Relaxed structures: Na3Ag2AuF6

Biaxial strain was applied to Na3Ag2AuF6 in the (001) plane. Positive strain is tensile. Indices refer to the conventional cell of the ordered crystal (C2/m). On the hexagonal axes of the simpler crystal in which Au and Ag aren't told apart, (001) is of the type {0001}. The atoms and the rest of the lattice relaxed, so that the only stress is the imposed one.

Na3Ag2AuF6 (C2/m), relaxed in r2SCAN (our DFT code):
{"group": "C2/m", "cell": {"a": 5.616, "b": 9.709, "c": 6.82, "beta": 105.67}, "sites": [["Ag", "4h", 0, 0.1649, 0.5], ["Au", "2d", 0, 0.5, 0.5], ["F", "4i", 0.0993, 0.5, 0.8036], ["F", "8j", 0.1086, 0.1649, 0.8158], ["Na", "2a", 0, 0, 0], ["Na", "4g", 0, 0.3303, 0]]}

Na3Ag2AuF6 (C2/m), relaxed in MS-PBEl (VASP):
{"group": "C2/m", "cell": {"a": 5.841, "b": 10.102, "c": 6.862, "beta": 106.51}, "sites": [["Ag", "4h", 0, 0.1616, 0.5], ["Au", "2d", 0, 0.5, 0.5], ["F", "4i", 0.0972, 0.5, 0.8031], ["F", "8j", 0.1082, 0.1642, 0.8166], ["Na", "2a", 0, 0, 0], ["Na", "4g", 0, 0.3295, 0]]}

Na3Ag2AuF6 (C2/m), relaxed in rev-vdW-DF2 (CP2K):
{"group": "C2/m", "cell": {"a": 5.731, "b": 9.864, "c": 6.878, "beta": 105.68}, "sites": [["Ag", "4h", 0, 0.1648, 0.5], ["Au", "2d", 0, 0.5, 0.5], ["F", "4i", 0.1, 0.5, 0.8046], ["F", "8j", 0.1104, 0.1649, 0.8163], ["Na", "2a", 0, 0, 0], ["Na", "4g", 0, 0.3293, 0]]}

Na3Ag2AuF6 (C2/m), -1.6% biaxial strain in the (001) plane, relaxed in r2SCAN (our DFT code):
{"group": "C2/m", "cell": {"a": 5.527, "b": 9.554, "c": 6.858, "beta": 105.31}, "sites": [["Ag", "4h", 0, 0.1656, 0.5], ["Au", "2d", 0, 0.5, 0.5], ["F", "4i", 0.0992, 0.5, 0.8016], ["F", "8j", 0.1079, 0.1651, 0.8139], ["Na", "2a", 0, 0, 0], ["Na", "4g", 0, 0.3308, 0]]}

Na3Ag2AuF6 (C2/m), -1.6% biaxial strain in the (001) plane, relaxed in PBEsol (our DFT code):
{"group": "C2/m", "cell": {"a": 5.543, "b": 9.592, "c": 6.845, "beta": 105.58}, "sites": [["Ag", "4h", 0, 0.1649, 0.5], ["Au", "2d", 0, 0.5, 0.5], ["F", "4i", 0.098, 0.5, 0.8013], ["F", "8j", 0.1065, 0.165, 0.8124], ["Na", "2a", 0, 0, 0], ["Na", "4g", 0, 0.3304, 0]]}

Na3Ag2AuF6 (C2/m), -1.6% biaxial strain in the (001) plane, relaxed in MS-PBEl (VASP):
{"group": "C2/m", "cell": {"a": 5.748, "b": 9.938, "c": 6.889, "beta": 105.92}, "sites": [["Ag", "4h", 0, 0.1628, 0.5], ["Au", "2d", 0, 0.5, 0.5], ["F", "4i", 0.0976, 0.5, 0.8013], ["F", "8j", 0.1087, 0.1642, 0.8147], ["Na", "2a", 0, 0, 0], ["Na", "4g", 0, 0.3286, 0]]}

Na3Ag2AuF6 (C2/m), -1.6% biaxial strain in the (001) plane, relaxed in rev-vdW-DF2 (CP2K):
{"group": "C2/m", "cell": {"a": 5.639, "b": 9.708, "c": 6.918, "beta": 105.59}, "sites": [["Ag", "4h", 0, 0.1656, 0.5], ["Au", "2d", 0, 0.5, 0.5], ["F", "4i", 0.0998, 0.5, 0.8026], ["F", "8j", 0.1081, 0.1655, 0.8152], ["Na", "2a", 0, 0, 0], ["Na", "4g", 0, 0.3313, 0]]}

Na3Ag2AuF6 (C2/m), -0.8% biaxial strain in the (001) plane, relaxed in r2SCAN (our DFT code):
{"group": "C2/m", "cell": {"a": 5.572, "b": 9.631, "c": 6.839, "beta": 105.5}, "sites": [["Ag", "4h", 0, 0.1653, 0.5], ["Au", "2d", 0, 0.5, 0.5], ["F", "4i", 0.0992, 0.5, 0.8026], ["F", "8j", 0.1082, 0.165, 0.8148], ["Na", "2a", 0, 0, 0], ["Na", "4g", 0, 0.3306, 0]]}

Na3Ag2AuF6 (C2/m), -0.8% biaxial strain in the (001) plane, relaxed in PBEsol (our DFT code):
{"group": "C2/m", "cell": {"a": 5.588, "b": 9.67, "c": 6.826, "beta": 105.76}, "sites": [["Ag", "4h", 0, 0.1644, 0.5], ["Au", "2d", 0, 0.5, 0.5], ["F", "4i", 0.0982, 0.5, 0.8023], ["F", "8j", 0.1069, 0.1649, 0.8133], ["Na", "2a", 0, 0, 0], ["Na", "4g", 0, 0.3302, 0]]}

Na3Ag2AuF6 (C2/m), -0.8% biaxial strain in the (001) plane, relaxed in MS-PBEl (VASP):
{"group": "C2/m", "cell": {"a": 5.794, "b": 10.019, "c": 6.87, "beta": 106.07}, "sites": [["Ag", "4h", 0, 0.1612, 0.5], ["Au", "2d", 0, 0.5, 0.5], ["F", "4i", 0.0973, 0.5, 0.8022], ["F", "8j", 0.1092, 0.1639, 0.8158], ["Na", "2a", 0, 0, 0], ["Na", "4g", 0, 0.3281, 0]]}

Na3Ag2AuF6 (C2/m), -0.8% biaxial strain in the (001) plane, relaxed in rev-vdW-DF2 (CP2K):
{"group": "C2/m", "cell": {"a": 5.685, "b": 9.787, "c": 6.901, "beta": 105.52}, "sites": [["Ag", "4h", 0, 0.1651, 0.5], ["Au", "2d", 0, 0.5, 0.5], ["F", "4i", 0.0998, 0.5, 0.8034], ["F", "8j", 0.1097, 0.165, 0.8151], ["Na", "2a", 0, 0, 0], ["Na", "4g", 0, 0.3297, 0]]}

Na3Ag2AuF6 (C2/m), +0.8% biaxial strain in the (001) plane, relaxed in r2SCAN (our DFT code):
{"group": "C2/m", "cell": {"a": 5.662, "b": 9.787, "c": 6.802, "beta": 105.88}, "sites": [["Ag", "4h", 0, 0.1645, 0.5], ["Au", "2d", 0, 0.5, 0.5], ["F", "4i", 0.0993, 0.5, 0.8046], ["F", "8j", 0.1089, 0.1648, 0.8168], ["Na", "2a", 0, 0, 0], ["Na", "4g", 0, 0.3301, 0]]}

Na3Ag2AuF6 (C2/m), +0.8% biaxial strain in the (001) plane, relaxed in PBEsol (our DFT code):
{"group": "C2/m", "cell": {"a": 5.678, "b": 9.826, "c": 6.787, "beta": 106.13}, "sites": [["Ag", "4h", 0, 0.163, 0.5], ["Au", "2d", 0, 0.5, 0.5], ["F", "4i", 0.0984, 0.5, 0.8044], ["F", "8j", 0.1077, 0.1646, 0.8152], ["Na", "2a", 0, 0, 0], ["Na", "4g", 0, 0.3298, 0]]}

Na3Ag2AuF6 (C2/m), +0.8% biaxial strain in the (001) plane, relaxed in MS-PBEl (VASP):
{"group": "C2/m", "cell": {"a": 5.888, "b": 10.181, "c": 6.846, "beta": 106.72}, "sites": [["Ag", "4h", 0, 0.1606, 0.5], ["Au", "2d", 0, 0.5, 0.5], ["F", "4i", 0.0973, 0.5, 0.804], ["F", "8j", 0.1085, 0.1639, 0.8175], ["Na", "2a", 0, 0, 0], ["Na", "4g", 0, 0.3297, 0]]}

Na3Ag2AuF6 (C2/m), +0.8% biaxial strain in the (001) plane, relaxed in rev-vdW-DF2 (CP2K):
{"group": "C2/m", "cell": {"a": 5.776, "b": 9.945, "c": 6.848, "beta": 105.74}, "sites": [["Ag", "4h", 0, 0.1645, 0.5], ["Au", "2d", 0, 0.5, 0.5], ["F", "4i", 0.1014, 0.5, 0.8061], ["F", "8j", 0.1113, 0.1649, 0.8177], ["Na", "2a", 0, 0, 0], ["Na", "4g", 0, 0.3291, 0]]}

Na3Ag2AuF6 (C2/m), +1.6% biaxial strain in the (001) plane, relaxed in r2SCAN (our DFT code):
{"group": "C2/m", "cell": {"a": 5.707, "b": 9.864, "c": 6.783, "beta": 106.07}, "sites": [["Ag", "4h", 0, 0.164, 0.5], ["Au", "2d", 0, 0.5, 0.5], ["F", "4i", 0.0994, 0.5, 0.8057], ["F", "8j", 0.1093, 0.1646, 0.8178], ["Na", "2a", 0, 0, 0], ["Na", "4g", 0, 0.3299, 0]]}

Na3Ag2AuF6 (C2/m), +1.6% biaxial strain in the (001) plane, relaxed in PBEsol (our DFT code):
{"group": "C2/m", "cell": {"a": 5.723, "b": 9.904, "c": 6.768, "beta": 106.31}, "sites": [["Ag", "4h", 0, 0.1621, 0.5], ["Au", "2d", 0, 0.5, 0.5], ["F", "4i", 0.0985, 0.5, 0.8054], ["F", "8j", 0.1081, 0.1644, 0.8162], ["Na", "2a", 0, 0, 0], ["Na", "4g", 0, 0.3295, 0]]}

Na3Ag2AuF6 (C2/m), +1.6% biaxial strain in the (001) plane, relaxed in MS-PBEl (VASP):
{"group": "C2/m", "cell": {"a": 5.935, "b": 10.261, "c": 6.834, "beta": 107.01}, "sites": [["Ag", "4h", 0, 0.1591, 0.5], ["Au", "2d", 0, 0.5, 0.5], ["F", "4i", 0.0969, 0.5, 0.8049], ["F", "8j", 0.1085, 0.1636, 0.8184], ["Na", "2a", 0, 0, 0], ["Na", "4g", 0, 0.3294, 0]]}

Na3Ag2AuF6 (C2/m), +1.6% biaxial strain in the (001) plane, relaxed in rev-vdW-DF2 (CP2K):
{"group": "C2/m", "cell": {"a": 5.822, "b": 10.024, "c": 6.822, "beta": 105.83}, "sites": [["Ag", "4h", 0, 0.163, 0.5], ["Au", "2d", 0, 0.5, 0.5], ["F", "4i", 0.1, 0.5, 0.8071], ["F", "8j", 0.113, 0.1641, 0.819], ["Na", "2a", 0, 0, 0], ["Na", "4g", 0, 0.3298, 0]]}

Na3Ag2AuF6 (C2/m), +1.6% biaxial strain in the (001) plane, other dimensions held, relaxed in r2SCAN (our DFT code):
{"group": "C2/m", "cell": {"a": 5.707, "b": 9.864, "c": 6.83, "beta": 105.97}, "sites": [["Ag", "4h", 0, 0.1639, 0.5], ["Au", "2d", 0, 0.5, 0.5], ["F", "4i", 0.0988, 0.5, 0.8038], ["F", "8j", 0.1088, 0.1646, 0.8165], ["Na", "2a", 0, 0, 0], ["Na", "4g", 0, 0.3298, 0]]}

Na3Ag2AuF6 (C2/m), +1.6% biaxial strain in the (001) plane, other dimensions held, relaxed in PBEsol (our DFT code):
{"group": "C2/m", "cell": {"a": 5.723, "b": 9.904, "c": 6.814, "beta": 106.17}, "sites": [["Ag", "4h", 0, 0.1619, 0.5], ["Au", "2d", 0, 0.5, 0.5], ["F", "4i", 0.0981, 0.5, 0.8036], ["F", "8j", 0.1077, 0.1643, 0.8149], ["Na", "2a", 0, 0, 0], ["Na", "4g", 0, 0.3294, 0]]}

Na3Ag2AuF6 (C2/m), +1.6% biaxial strain in the (001) plane, other dimensions held, relaxed in MS-PBEl (VASP):
{"group": "C2/m", "cell": {"a": 5.935, "b": 10.261, "c": 6.871, "beta": 106.77}, "sites": [["Ag", "4h", 0, 0.1592, 0.5], ["Au", "2d", 0, 0.5, 0.5], ["F", "4i", 0.0969, 0.5, 0.8032], ["F", "8j", 0.1086, 0.1635, 0.8172], ["Na", "2a", 0, 0, 0], ["Na", "4g", 0, 0.3291, 0]]}

Na3Ag2AuF6 (C2/m), +1.6% biaxial strain in the (001) plane, other dimensions held, relaxed in rev-vdW-DF2 (CP2K):
{"group": "C2/m", "cell": {"a": 5.822, "b": 10.024, "c": 6.885, "beta": 105.9}, "sites": [["Ag", "4h", 0, 0.1631, 0.5], ["Au", "2d", 0, 0.5, 0.5], ["F", "4i", 0.0987, 0.5, 0.8047], ["F", "8j", 0.1118, 0.1641, 0.8173], ["Na", "2a", 0, 0, 0], ["Na", "4g", 0, 0.3298, 0]]}
